Relaxed structures from a DFT study of AlCl3 adsorbed on a free monolayer of MoS2

They can include metastable forms and reference structures, such as a clean host or a free molecule. Learned potentials proposed many of the starting structures, and made any amorphous part.

A slab (AlCl3Mo16S32), relaxed in r2SCAN+rVV10 with the first atom held:
52
Lattice="12.6927 0 0 -6.3464 10.9922 0 0 0 24" pbc="T T F"
S 1.587 0.916 5
S 4.763 0.916 5
S 7.935 0.927 4.99
S 11.108 0.927 4.99
S 0 3.674 4.987
S 3.175 3.672 4.986
S 6.35 3.674 4.987
S 9.521 3.676 4.99
S -1.595 6.428 5
S 1.586 6.425 4.986
S 4.764 6.425 4.986
S 7.945 6.428 5
S -3.171 9.172 5.046
S -0.007 9.178 5
S 3.175 9.174 4.987
S 6.357 9.179 5
Mo 0.001 1.845 6.546
Mo 3.175 1.844 6.545
Mo 6.35 1.845 6.546
Mo 9.521 1.843 6.545
Mo -1.584 4.59 6.546
Mo 1.588 4.591 6.54
Mo 4.762 4.591 6.54
Mo 7.934 4.589 6.546
Mo 0.002 7.339 6.545
Mo 3.175 7.34 6.54
Mo 6.348 7.339 6.545
Mo 1.59 10.088 6.546
Mo 4.76 10.088 6.546
Mo -3.171 7.324 6.58
Mo -4.772 10.095 6.58
Mo -1.571 10.095 6.58
S 7.937 0.929 8.103
S 11.106 0.929 8.104
S 1.584 0.95 8.109
S 4.766 0.95 8.109
S 0.004 3.677 8.1
S 3.175 3.679 8.098
S 6.346 3.677 8.1
S 9.521 3.673 8.103
S -1.567 6.408 8.109
S 1.591 6.422 8.098
S 4.758 6.422 8.098
S 7.917 6.408 8.109
S -3.172 9.171 8.143
S 0.024 9.164 8.109
S 3.175 9.169 8.1
S 6.326 9.164 8.109
Al -3.175 9.169 10.694
Cl -3.178 7.114 11.113
Cl -4.957 10.192 11.112
Cl -1.398 10.195 11.124
